Relaxed crystal structures

Y2PtAs (Cmcm), relaxed in r2SCAN+rVV10:
{"group": "Cmcm", "cell": {"a": 3.958, "b": 22.572, "c": 4.18}, "sites": [["Y", "4c", 0, 0.0648, 0.25], ["As", "4c", 0, 0.1892, 0.25], ["Y", "4c", 0, 0.3177, 0.25], ["Pt", "4c", 0, 0.4574, 0.25]]}

Gd2SbAs (R-3m), relaxed in r2SCAN+rVV10:
{"group": "R-3m", "cell": {"a": 4.261, "c": 21.084}, "sites": [["Gd", "6c", 0, 0, 0.2554], ["As", "3a", 0, 0, 0], ["Sb", "3b", 0, 0, 0.5]]}

Ce2SbAs (R-3m), relaxed in r2SCAN+rVV10:
{"group": "R-3m", "cell": {"a": 4.411, "c": 21.76}, "sites": [["Ce", "6c", 0, 0, 0.2552], ["As", "3a", 0, 0, 0], ["Sb", "3b", 0, 0, 0.5]]}

La2GeAs (Cmcm), relaxed in r2SCAN+rVV10:
{"group": "Cmcm", "cell": {"a": 4.48, "b": 24.119, "c": 4.211}, "sites": [["La", "4c", 0, 0.0654, 0.25], ["As", "4c", 0, 0.1877, 0.25], ["La", "4c", 0, 0.3128, 0.25], ["Ge", "4c", 0, 0.4634, 0.25]]}
